Relaxed structures from a DFT study of an O vacancy holding one H in amorphous InGaZnO4 of low density (5.24 g/cm³)

They can include metastable forms and reference structures, such as a clean host or a free molecule. Learned potentials proposed many of the starting structures, and made any amorphous part.

A periodic cell (24 Ga, 1 H, 24 In, 95 O and 24 Zn atoms, charge +1), relaxed in r2SCAN:
168
Lattice="13.4954 0 0 0 13.4954 0 0 0 13.4954" pbc="T T T"
Ga 6.08 7.66 0.111
Zn 11.737 1.674 0.198
O 9.777 1.462 0.329
O 4.518 1.014 0.414
O 2.011 12.634 0.364
In 8.902 13.079 0.436
O 12.867 10.371 0.524
O 4.886 10.867 0.485
O 12.977 0.154 0.682
O 6.078 5.911 0.707
O 2.564 6.314 0.747
Ga 0.77 5.957 0.805
Zn 8.465 2.742 0.857
In 5.719 12.721 1.01
O 0.607 4.143 1.081
Zn 9.014 8.224 1.106
O 2.142 9.431 1.144
Ga 11.132 10.466 1.073
Zn 2.996 11.184 1.113
Zn 2.212 3.038 1.324
O 10.529 12.16 1.291
O 4.765 8.065 1.398
Zn 0.256 9.033 1.529
O 7.592 12.061 1.791
Zn 1.08 0.068 1.892
In 4.282 5.802 1.887
O 13.37 7.107 1.901
O 3.735 3.798 2.053
O 11.915 2.009 2.22
Zn 5.141 9.728 2.228
O 10.254 7.378 2.299
In 11.694 13.401 2.462
In 4.457 1.845 2.611
Zn 13.137 3.457 2.551
O 2.133 1.473 2.707
O 8.834 3.098 2.685
Zn 11.664 6.245 2.686
O 8.645 9.346 2.778
O 11.411 10.044 2.907
O 5.151 13.379 2.91
O 6.099 3.028 3.084
O 11.494 4.412 3.098
O 3.639 10.803 3.072
Ga 7.971 10.961 3.187
O 13.395 12.461 3.192
Ga 10.494 2.623 3.32
Zn 2.489 9.323 3.33
Ga 10.207 8.75 3.516
O 0.529 9.442 3.537
O 10.123 0.692 3.574
O 4.844 6.026 3.835
O 6.269 10.228 3.78
Ga 12.87 10.82 3.847
Zn 0.531 7.417 3.948
Ga 7.627 2.747 4.028
O 2.402 7.524 3.959
O 0.368 3.522 4.365
In 4.854 11.97 4.402
O 12.505 6.526 4.608
O 8.894 11.729 4.571
In 1.874 2.228 4.681
O 3.95 2.513 4.742
In 5.24 4.209 4.694
Ga 8.934 0.074 4.822
O 7.614 1.262 5.109
O 10.461 3.01 5.144
In 12.095 4.343 5.168
O 10.355 8.452 5.295
O 7.199 3.931 5.438
In 3.742 6.914 5.394
O 12.238 11.114 5.543
Ga 6.275 9.537 5.612
O 3.858 13.018 5.792
Zn 10.444 11.625 5.923
O 4.706 8.687 6.017
O 6.101 11.313 6.079
Zn 4.215 1.347 6.3
O 4.561 5.225 6.443
In 11.863 7.342 6.435
H 1.77 10.832 6.435
O 2.088 1.326 6.52
O 9.856 13.451 6.472
O 7.522 8.62 6.647
Zn 10.444 1.854 6.715
Ga 9.314 8.913 6.742
O 11.894 5.31 7.017
O 13.415 8.571 7.038
In 0.097 10.776 7.102
Zn 2.564 12.732 7.124
O 12.214 2.41 7.189
In 7.259 2.904 7.2
O 2.7 7.209 7.237
O 9.672 10.59 7.378
O 5.44 1.932 7.637
In 0.535 1.53 7.853
O 10.428 7.914 7.857
O 0.903 3.667 7.968
O 0.836 12.795 7.954
O 8.884 1.999 8.081
Ga 12.609 4.019 8.086
Ga 1.201 7.817 8.075
In 4.026 8.608 8.094
In 5.838 11.62 8.065
Ga 5.011 5.254 8.196
Zn 8.801 13.454 8.179
O 6.738 4.592 8.517
Zn 6.913 8.201 8.593
O 4.033 12.591 8.621
O 5.655 9.69 8.734
O 12.415 10.967 8.801
O 5.236 6.998 8.978
O 2.13 9.2 8.992
Ga 10.596 10.833 8.971
O 7.076 12.949 9.019
Zn 1.789 4.846 9.129
O 0.646 6.483 9.203
O 3.725 4.639 9.352
O 10.055 12.535 9.351
In 5.464 1.008 9.474
O 8.317 7.187 9.467
O 13.254 1.153 9.735
Ga 10.065 7.852 9.653
O 12.062 3.892 9.826
Ga 7.741 5.435 9.857
In 0.08 12.534 9.924
Zn 8.804 2.406 10.096
O 9.891 9.6 10.225
O 9.113 4.33 10.285
Ga 3.604 12.258 10.415
Zn 10.777 5.109 10.468
O 7.04 1.807 10.595
Ga 12.07 2.2 10.622
O 11.345 6.908 10.612
O 10.379 1.474 10.794
Ga 1.924 9.713 10.781
Zn 5.017 6.553 10.905
O 2.134 13.246 10.866
Ga 3.497 3.816 11.041
O 1.685 4.145 11.03
Ga 10.453 13.131 11.035
O 4.192 2.111 11.132
In 13.473 6.91 11.085
O 3.569 10.537 11.092
O 5.105 13.115 11.126
O 0.662 10.932 11.202
Zn 7.133 12.544 11.155
O 6.822 5.837 11.386
O 6.917 10.63 11.38
O 12.163 12.735 11.522
O 1.588 8.163 11.751
In 8.74 10.005 12.028
O 9.146 12.218 11.986
O 4.457 4.958 12.1
Zn 5.236 10.133 12.052
O 4.835 8.08 12.188
O 12.5 2.78 12.323
In 5.941 1.675 12.386
In 2.873 0.748 12.525
Ga 0.598 3.701 12.488
O 13.486 5.625 12.639
Ga 6.201 4.788 12.768
In 0.062 12.005 12.96
O 7.026 0.025 13.065
O 1.81 2.374 13.095
O 6.978 3.24 13.291
O 7.649 8.449 13.311
In 3.048 8.107 13.362
O 10.087 9.48 13.484

A periodic cell (24 Ga, 1 H, 24 In, 95 O and 24 Zn atoms, charge +1), relaxed in HSE06:
168
Lattice="13.4954 0 0 0 13.4954 0 0 0 13.4954" pbc="T T T"
Ga 6.082 7.66 0.132
Zn 11.725 1.686 0.182
O 9.759 1.457 0.328
O 4.518 0.99 0.396
O 1.989 12.631 0.369
In 8.896 13.077 0.425
O 12.852 10.383 0.513
O 4.892 10.891 0.503
O 12.954 0.152 0.672
O 6.069 5.904 0.702
Ga 0.788 5.95 0.797
O 2.58 6.315 0.767
Zn 8.468 2.757 0.859
In 5.725 12.734 1.024
O 0.618 4.143 1.077
Zn 9.014 8.231 1.104
O 2.154 9.433 1.146
Ga 11.124 10.477 1.074
Zn 2.998 11.19 1.109
Zn 2.203 3.01 1.321
O 10.512 12.165 1.299
O 4.779 8.065 1.416
Zn 0.263 9.051 1.513
O 7.594 12.085 1.803
Zn 1.063 0.067 1.891
In 4.295 5.761 1.878
O 13.383 7.109 1.88
O 3.765 3.759 1.972
O 11.898 2.021 2.203
Zn 5.136 9.737 2.237
O 10.242 7.379 2.304
In 11.679 13.418 2.442
Zn 13.128 3.459 2.54
In 4.455 1.855 2.631
O 2.117 1.477 2.722
O 8.827 3.099 2.697
Zn 11.67 6.261 2.659
O 8.644 9.354 2.779
O 11.4 10.043 2.902
O 5.137 13.394 2.909
O 6.082 3.041 3.118
O 11.494 4.429 3.076
O 3.644 10.815 3.088
Ga 7.969 10.967 3.184
O 13.358 12.474 3.188
Ga 10.492 2.633 3.319
Zn 2.472 9.356 3.356
Ga 10.198 8.749 3.516
O 0.512 9.465 3.517
O 10.147 0.705 3.587
O 4.78 5.985 3.833
O 6.274 10.24 3.786
Ga 12.848 10.832 3.841
Zn 0.527 7.438 3.929
Ga 7.617 2.744 4.034
O 2.392 7.568 4.01
O 0.363 3.527 4.356
In 4.846 11.992 4.403
O 12.505 6.543 4.603
O 8.901 11.733 4.559
In 1.858 2.234 4.684
O 3.925 2.542 4.749
In 5.24 4.211 4.725
Ga 8.94 0.072 4.803
O 7.608 1.238 5.064
O 10.498 3.03 5.135
In 12.102 4.38 5.129
O 10.361 8.438 5.291
In 3.739 6.921 5.399
O 7.192 3.909 5.461
O 12.238 11.113 5.543
Ga 6.27 9.544 5.61
O 3.837 13.032 5.777
Zn 10.438 11.63 5.927
O 4.722 8.668 6.024
O 6.064 11.312 6.077
Zn 4.184 1.359 6.311
In 11.872 7.335 6.437
O 2.061 1.333 6.509
O 4.582 5.253 6.451
H 1.747 10.801 6.459
O 9.845 13.455 6.46
O 7.533 8.634 6.633
Zn 10.439 1.857 6.695
Ga 9.325 8.895 6.736
O 11.922 5.299 6.989
O 13.406 8.558 7.076
In 0.071 10.77 7.106
Zn 2.555 12.703 7.12
O 12.202 2.362 7.225
In 7.243 2.93 7.238
O 2.704 7.226 7.238
O 9.702 10.562 7.374
O 5.441 1.924 7.648
O 10.426 7.883 7.849
In 0.528 1.514 7.857
O 0.883 3.647 7.974
O 0.823 12.793 7.954
O 8.866 2.009 8.074
Ga 12.591 3.988 8.063
Ga 1.212 7.817 8.095
In 4.031 8.605 8.096
In 5.82 11.616 8.058
Ga 5.002 5.265 8.209
Zn 8.797 13.459 8.168
O 6.732 4.605 8.536
Zn 6.917 8.194 8.569
O 4.006 12.527 8.602
O 5.659 9.686 8.707
O 12.412 10.971 8.805
O 5.23 7.001 8.991
O 2.155 9.181 9.021
Ga 10.596 10.829 8.974
O 7.064 12.941 8.986
Zn 1.767 4.816 9.145
O 0.674 6.494 9.239
O 3.715 4.604 9.324
O 10.035 12.521 9.352
In 5.504 1.014 9.478
O 8.327 7.188 9.462
Ga 10.077 7.845 9.648
O 13.28 1.145 9.749
O 12.045 3.876 9.802
Ga 7.753 5.446 9.867
In 0.089 12.531 9.922
Zn 8.823 2.414 10.101
O 9.9 9.589 10.225
O 9.119 4.341 10.296
Ga 3.615 12.257 10.402
Zn 10.797 5.101 10.491
O 7.063 1.788 10.609
Ga 12.083 2.195 10.609
O 11.36 6.91 10.616
O 10.397 1.462 10.785
Ga 1.939 9.72 10.8
Zn 5.046 6.58 10.923
O 2.164 13.25 10.874
Ga 3.524 3.811 11.021
O 1.711 4.116 11.043
Ga 10.458 13.122 11.024
O 4.222 2.113 11.142
In 13.484 6.93 11.1
O 3.577 10.549 11.109
Zn 7.133 12.534 11.15
O 5.128 13.114 11.073
O 0.684 10.952 11.201
O 6.845 5.847 11.399
O 6.931 10.623 11.396
O 12.165 12.717 11.505
O 1.58 8.184 11.785
In 8.749 10.001 12.022
O 9.154 12.217 11.987
O 4.481 4.962 12.065
Zn 5.242 10.14 12.072
O 4.831 8.087 12.219
O 12.497 2.795 12.307
In 5.949 1.666 12.39
In 2.873 0.746 12.527
Ga 0.609 3.686 12.485
O 0.024 5.625 12.628
Ga 6.208 4.789 12.76
In 0.052 12.01 12.955
O 7.02 0.017 13.069
O 1.778 2.334 13.101
O 6.972 3.239 13.284
O 7.648 8.437 13.308
In 3.057 8.101 13.389
O 10.078 9.496 13.485

A periodic cell (24 Ga, 24 In, 96 O and 24 Zn atoms), relaxed in r2SCAN:
168
Lattice="13.4954 0 0 0 13.4954 0 0 0 13.4954" pbc="T T T"
Zn 11.733 1.667 0.143
Ga 6.095 7.697 0.171
O 9.774 1.453 0.277
O 4.531 1.056 0.41
O 2.03 12.664 0.441
In 8.9 13.066 0.388
O 12.901 10.428 0.636
O 4.852 10.88 0.556
O 12.974 0.173 0.682
O 6.087 5.922 0.708
O 2.572 6.318 0.703
Zn 8.469 2.72 0.847
Ga 0.771 6 0.772
O 2.108 9.576 0.778
In 5.719 12.72 0.992
O 0.576 4.184 1.059
Zn 9.074 8.207 1.083
Ga 11.155 10.466 1.106
Zn 2.168 3.074 1.323
Zn 2.975 11.195 1.281
O 10.512 12.158 1.289
O 4.74 8.042 1.428
Zn 0.458 9.153 1.626
O 7.608 12.112 1.796
Zn 1.064 0.08 1.92
In 4.287 5.817 1.867
O 13.465 7.176 1.919
O 3.692 3.829 2.047
O 11.856 2.044 2.17
O 10.327 7.397 2.278
Zn 4.924 9.662 2.363
In 11.676 13.422 2.433
Zn 13.087 3.47 2.499
In 4.415 1.873 2.557
O 2.123 1.502 2.698
O 8.78 3.017 2.697
Zn 11.769 6.303 2.662
O 8.66 9.294 2.749
O 5.076 13.405 2.861
O 11.416 10.07 2.96
O 6.047 3.039 3.065
O 11.466 4.463 3.054
Ga 8.007 10.926 3.114
O 13.364 12.536 3.248
Ga 10.46 2.621 3.323
O 3.585 10.845 3.256
Ga 10.224 8.748 3.522
O 10.179 0.696 3.63
O 0.606 9.584 3.597
O 6.297 10.241 3.679
O 4.8 5.992 3.834
Ga 12.858 10.88 3.896
Ga 7.536 2.565 3.995
Zn 0.603 7.527 3.962
O 2.418 7.789 4.228
O 0.347 3.526 4.314
Zn 2.438 9.76 4.448
In 5.028 12.04 4.38
O 9.061 11.619 4.461
O 12.566 6.566 4.583
In 1.845 2.24 4.664
In 5.236 4.192 4.712
Ga 8.933 13.44 4.749
O 7.461 0.953 4.829
O 3.918 2.508 4.774
O 10.475 3.041 5.135
In 12.089 4.396 5.088
O 10.334 8.394 5.295
In 3.823 6.951 5.432
O 7.159 3.715 5.45
Ga 6.358 9.586 5.527
O 12.334 11.094 5.642
O 4.687 8.874 5.707
O 6.454 11.381 5.922
Zn 10.502 11.584 5.953
O 4.296 12.917 6.093
Zn 4.207 1.35 6.317
O 2.231 10.593 6.344
O 2.064 1.08 6.364
In 11.87 7.309 6.426
O 9.793 13.403 6.44
O 4.608 5.271 6.454
Zn 10.409 1.805 6.643
O 7.487 8.581 6.607
Ga 9.285 8.848 6.749
O 11.963 5.248 6.983
O 13.465 8.48 7
Zn 2.609 12.562 7.013
O 12.212 2.244 7.148
In 0.191 10.628 7.209
In 7.197 2.976 7.349
O 2.837 7.42 7.288
O 9.686 10.525 7.366
In 3.59 9.369 7.55
O 5.399 1.95 7.68
In 0.536 1.34 7.758
O 10.42 7.844 7.841
In 5.71 11.889 7.753
O 0.938 3.491 7.878
O 0.882 12.614 7.947
O 8.863 1.982 8.037
Ga 12.639 3.867 7.978
Ga 1.246 7.751 8.098
Ga 4.97 5.366 8.236
Zn 8.745 13.437 8.157
O 5.403 9.898 8.365
O 6.698 4.647 8.541
Zn 6.625 8.298 8.473
O 3.968 12.709 8.69
O 12.392 10.914 8.84
O 1.808 9.387 8.922
Ga 10.574 10.81 8.971
O 7.004 12.964 8.974
Zn 1.75 4.693 9.087
O 0.67 6.377 9.14
O 5.286 7.006 9.053
O 3.687 4.552 9.265
O 10.029 12.521 9.318
O 8.231 7.3 9.402
In 5.386 1.008 9.51
Ga 10.005 7.846 9.634
O 13.263 1.069 9.666
O 12.096 3.824 9.729
Ga 7.728 5.545 9.823
In 0.055 12.463 9.941
Zn 8.797 2.425 10.064
O 9.103 4.37 10.124
O 9.887 9.588 10.24
Zn 10.802 5.077 10.285
Ga 3.582 12.247 10.448
O 11.341 6.877 10.527
O 7.019 1.837 10.561
Ga 12.095 2.145 10.56
O 10.378 1.47 10.736
Ga 1.873 9.71 10.77
Zn 5.124 6.659 10.926
Ga 3.532 3.851 11.001
O 1.699 4.131 11.019
In 13.47 6.867 11.011
O 3.542 10.502 11.049
Ga 10.441 13.121 11.002
O 2.099 13.204 10.951
O 4.182 2.124 11.145
Zn 7.076 12.499 11.088
O 5.075 13.107 11.185
O 0.614 10.907 11.261
O 6.934 5.893 11.436
O 6.874 10.602 11.406
O 12.145 12.757 11.543
O 1.614 8.083 11.615
O 9.117 12.208 11.939
O 4.526 4.994 12.022
In 8.72 9.993 12.031
Zn 5.177 10.181 12.129
O 4.881 8.12 12.234
O 12.514 2.755 12.256
In 5.954 1.69 12.376
Ga 0.595 3.703 12.468
In 2.869 0.75 12.564
O 13.482 5.631 12.61
Ga 6.25 4.821 12.752
O 7.02 0.029 13.047
In 0.098 12.006 12.994
O 1.781 2.375 13.108
O 6.995 3.255 13.281
In 3.046 8.104 13.292
O 7.678 8.442 13.328
O 10.109 9.512 13.48

A periodic cell (24 Ga, 1 H, 24 In, 95 O and 24 Zn atoms, net moment 1 μB), relaxed in r2SCAN:
168
Lattice="13.4954 0 0 0 13.4954 0 0 0 13.4954" pbc="T T T"
O 9.974 9.477 0.03
Zn 11.751 1.716 0.096
O 4.62 11.144 0.095
O 9.769 1.566 0.167
In 8.931 13.175 0.248
O 4.534 0.901 0.306
Ga 5.988 7.725 0.373
O 1.921 12.567 0.427
Ga 0.714 5.898 0.645
O 12.97 0.216 0.661
O 2.513 6.243 0.703
O 12.79 10.357 0.675
Zn 8.505 2.81 0.831
O 6.026 5.915 0.803
O 1.976 9.56 0.776
O 0.646 4.059 0.931
Ga 11.035 10.485 1.078
O 10.609 12.252 1.055
In 5.772 12.538 1.086
Zn 2.173 2.854 1.172
Zn 8.903 8.265 1.209
Zn 3.009 11.094 1.228
O 3.812 3.635 1.598
O 13.293 7.111 1.619
O 4.616 8.009 1.601
Zn 0.346 9.003 1.61
O 7.793 12.244 1.668
Zn 1.035 0.028 1.919
In 4.175 5.656 1.857
O 11.86 2.095 2.103
Zn 13.132 3.504 2.419
O 10.163 7.406 2.357
In 11.615 13.488 2.37
In 4.529 1.93 2.525
O 8.814 3.269 2.643
Zn 11.747 6.41 2.594
O 2.117 1.454 2.654
O 5.202 0.037 2.878
O 11.12 10.153 2.935
O 5.999 10.818 2.863
O 11.509 4.517 2.952
Zn 4.804 9.264 3.047
O 8.416 9.311 2.977
Ga 7.826 11.026 3.035
O 6.028 3.268 3.131
Ga 10.488 2.751 3.229
O 3.404 10.865 3.209
O 13.24 12.537 3.248
O 10.042 0.829 3.426
Ga 10.052 8.752 3.587
O 0.35 9.565 3.564
Ga 12.623 10.88 3.803
O 4.102 5.731 3.879
Ga 7.596 2.978 3.994
O 0.375 3.534 4.241
In 4.905 12.001 4.24
O 2.378 8.094 4.348
Zn 2.121 10.02 4.374
O 8.719 11.899 4.402
O 12.52 6.583 4.516
Zn 0.554 7.736 4.517
In 1.849 2.222 4.601
Ga 8.885 0.224 4.69
O 3.922 2.525 4.72
In 5.134 4.268 4.848
O 5.206 8.525 4.853
In 12.149 4.466 4.989
O 7.653 1.487 5.075
O 10.568 3.072 5.066
O 10.34 8.361 5.334
O 7.173 4.135 5.435
In 3.788 7.114 5.443
O 11.888 11.06 5.479
H 2.038 11.046 5.746
O 6.308 11.063 5.65
Zn 10.017 11.497 5.764
Ga 6.299 9.28 6.055
O 4.333 12.918 6.062
O 2.136 1.094 6.316
Zn 4.206 1.365 6.283
O 9.85 13.477 6.328
In 11.884 7.26 6.445
O 4.677 5.499 6.533
Zn 10.501 1.882 6.604
O 0.203 8.17 6.554
O 7.63 8.201 6.756
Ga 9.346 8.753 6.818
Zn 2.561 12.287 6.825
O 11.93 5.208 6.936
In 12.703 12.239 6.947
O 12.284 2.222 7.223
In 7.289 3.064 7.168
O 3.098 7.813 7.328
O 9.496 10.501 7.352
In 5.685 11.85 7.463
O 5.395 2.18 7.575
In 0.711 1.454 7.798
O 1.012 3.58 7.798
Ga 12.69 3.896 7.941
Ga 1.342 7.884 7.916
O 10.575 7.915 7.93
O 5.791 9.64 7.928
Zn 8.742 0.068 7.982
O 8.925 2.115 7.987
O 1.021 12.731 7.976
Ga 5.091 5.49 8.298
O 3.76 11.5 8.349
O 6.895 13.195 8.339
O 6.802 4.735 8.585
Zn 6.945 8.104 8.664
In 3.902 9.196 8.695
O 12.219 11.259 8.725
Ga 10.429 10.864 8.929
Zn 1.876 4.753 9.009
O 0.826 6.44 8.986
O 1.767 9.274 9.08
O 5.255 7.193 9.219
O 3.802 4.666 9.294
O 9.769 12.535 9.28
In 5.666 1.174 9.369
O 8.418 7.201 9.605
O 13.459 1.086 9.717
O 12.194 3.827 9.705
Ga 10.172 7.841 9.722
Zn 8.913 2.402 10.032
Ga 7.838 5.447 9.982
In 0.184 12.459 9.977
Ga 3.681 12.015 10.149
O 9.936 9.601 10.244
O 9.216 4.315 10.316
Zn 10.925 5.028 10.416
Ga 12.182 2.119 10.497
O 10.484 1.419 10.625
O 7.232 1.661 10.623
O 11.48 6.841 10.558
O 5.213 12.939 10.551
O 3.654 10.189 10.754
O 2.32 13.045 10.772
O 1.786 4.031 10.893
In 0.133 6.762 10.892
Ga 1.791 9.63 10.894
Ga 10.443 13.081 10.905
O 4.392 2.102 10.978
Ga 3.615 3.78 10.957
Zn 5.11 6.599 11.073
O 6.879 10.473 11.219
Zn 7.038 12.418 11.202
O 0.642 10.921 11.34
O 6.916 5.819 11.512
O 12.141 12.709 11.476
O 1.612 8.011 11.725
O 9.115 12.175 11.875
In 8.691 9.972 12.02
O 4.5 4.933 12.079
Zn 5.22 10.085 12.108
O 12.54 2.74 12.193
Ga 0.679 3.593 12.343
In 5.969 1.644 12.378
O 0.049 5.478 12.444
O 4.835 8.073 12.363
In 2.874 0.478 12.56
O 1.835 2.202 12.911
Ga 6.195 4.793 12.863
O 6.942 13.397 12.945
In 13.443 11.958 13.067
O 6.948 3.214 13.33
In 3.007 8.076 13.444
O 7.519 8.536 13.458

A periodic cell (24 Ga, 1 H, 24 In, 95 O and 24 Zn atoms, net moment 1 μB), relaxed in HSE06:
168
Lattice="13.4954 0 0 0 13.4954 0 0 0 13.4954" pbc="T T T"
O 9.97 9.479 0.025
Zn 11.751 1.718 0.091
O 4.632 11.16 0.107
O 9.764 1.552 0.177
O 4.538 0.893 0.264
In 8.928 13.17 0.261
Ga 5.986 7.714 0.371
O 1.9 12.552 0.441
Ga 0.724 5.885 0.638
O 12.779 10.351 0.644
O 12.946 0.192 0.656
O 2.521 6.245 0.723
Zn 8.507 2.819 0.819
O 6.002 5.904 0.794
O 1.987 9.539 0.796
O 0.656 4.054 0.929
Ga 11.034 10.475 1.081
O 10.571 12.229 1.107
In 5.764 12.573 1.077
Zn 2.181 2.841 1.177
Zn 8.903 8.256 1.196
Zn 3.015 11.081 1.228
O 3.808 3.629 1.634
O 13.281 7.098 1.583
O 4.63 8.011 1.603
Zn 0.333 8.999 1.6
O 7.766 12.323 1.708
Zn 1.015 0.015 1.931
In 4.177 5.649 1.867
O 11.864 2.088 2.099
Zn 13.135 3.497 2.419
O 10.137 7.385 2.366
In 11.608 13.485 2.364
In 4.53 1.952 2.573
O 8.818 3.258 2.64
Zn 11.738 6.407 2.577
O 2.085 1.458 2.673
O 5.136 0.041 2.859
O 11.515 4.511 2.939
O 8.435 9.343 2.942
O 11.146 10.106 2.926
O 6.01 10.838 2.876
Zn 4.843 9.266 3.049
Ga 7.831 11.051 3.025
O 6.03 3.278 3.147
Ga 10.493 2.746 3.224
O 3.421 10.857 3.218
O 13.215 12.522 3.238
O 10.072 0.828 3.444
Ga 10.04 8.739 3.581
O 0.353 9.56 3.562
Ga 12.62 10.867 3.806
O 4.138 5.746 3.879
Ga 7.603 2.973 3.994
O 0.376 3.543 4.247
In 4.898 12.012 4.231
O 2.366 8.072 4.389
Zn 2.132 9.999 4.355
O 8.726 11.893 4.404
O 12.504 6.583 4.516
In 1.846 2.24 4.603
Zn 0.536 7.748 4.551
Ga 8.885 0.216 4.673
O 3.915 2.555 4.727
In 5.148 4.284 4.852
O 5.214 8.519 4.862
O 7.638 1.46 5.019
In 12.148 4.473 4.968
O 10.58 3.081 5.053
O 10.322 8.347 5.329
O 7.175 4.115 5.445
In 3.798 7.118 5.449
O 11.897 11.062 5.478
H 2.021 11.044 5.747
O 6.276 11.068 5.65
Zn 10.03 11.513 5.772
O 4.318 12.93 6.048
Ga 6.288 9.292 6.064
O 2.123 1.133 6.316
Zn 4.197 1.382 6.29
O 9.832 13.486 6.32
In 11.863 7.238 6.44
O 4.691 5.512 6.529
Zn 10.495 1.884 6.586
O 0.179 8.131 6.588
O 7.629 8.234 6.766
Ga 9.352 8.753 6.819
Zn 2.554 12.287 6.82
O 11.931 5.193 6.915
In 12.718 12.241 6.941
O 12.274 2.206 7.228
In 7.28 3.098 7.198
O 3.095 7.818 7.335
O 9.526 10.492 7.352
In 5.663 11.862 7.447
O 5.409 2.183 7.581
In 0.697 1.455 7.794
O 0.986 3.574 7.814
Ga 12.668 3.881 7.932
Ga 1.343 7.87 7.931
O 10.566 7.89 7.925
O 5.768 9.649 7.923
Zn 8.736 0.072 7.978
O 8.907 2.129 7.98
O 1.027 12.744 7.984
Ga 5.085 5.503 8.298
O 3.757 11.509 8.345
O 6.881 13.198 8.29
O 6.801 4.752 8.593
Zn 6.938 8.1 8.658
In 3.883 9.223 8.675
O 12.219 11.285 8.723
Ga 10.436 10.875 8.93
Zn 1.855 4.738 9.03
O 0.84 6.449 9.03
O 1.769 9.268 9.086
O 5.26 7.191 9.219
O 3.793 4.673 9.273
O 9.749 12.529 9.295
In 5.698 1.167 9.359
O 8.425 7.206 9.607
O 13.459 1.084 9.712
O 12.166 3.816 9.691
Ga 10.177 7.843 9.719
Zn 8.925 2.405 10.035
Ga 7.841 5.46 9.99
In 0.181 12.47 9.97
Ga 3.69 12.027 10.146
O 9.948 9.601 10.24
O 9.211 4.323 10.328
Zn 10.928 5.026 10.437
Ga 12.188 2.118 10.493
O 5.232 12.932 10.514
O 10.496 1.413 10.629
O 7.262 1.605 10.618
O 11.482 6.847 10.567
O 3.656 10.2 10.742
O 2.344 13.052 10.792
O 4.462 2.129 10.936
Ga 3.645 3.776 10.924
O 1.815 3.975 10.892
In 0.125 6.794 10.914
Ga 1.798 9.644 10.892
Ga 10.445 13.08 10.908
Zn 5.116 6.612 11.077
Zn 7.048 12.428 11.21
O 6.898 10.484 11.252
O 0.663 10.949 11.33
O 6.918 5.824 11.516
O 12.144 12.699 11.466
O 1.592 8.042 11.744
O 9.138 12.173 11.9
In 8.71 9.978 12.013
O 4.507 4.931 12.056
Zn 5.223 10.091 12.115
O 12.557 2.736 12.185
Ga 0.703 3.571 12.34
In 5.979 1.637 12.358
O 0.098 5.47 12.426
O 4.82 8.079 12.374
In 2.857 0.448 12.592
O 1.832 2.172 12.929
Ga 6.19 4.79 12.852
O 6.95 13.402 12.948
In 13.433 11.953 13.058
O 6.949 3.212 13.302
O 7.517 8.508 13.445
In 3.008 8.067 13.458
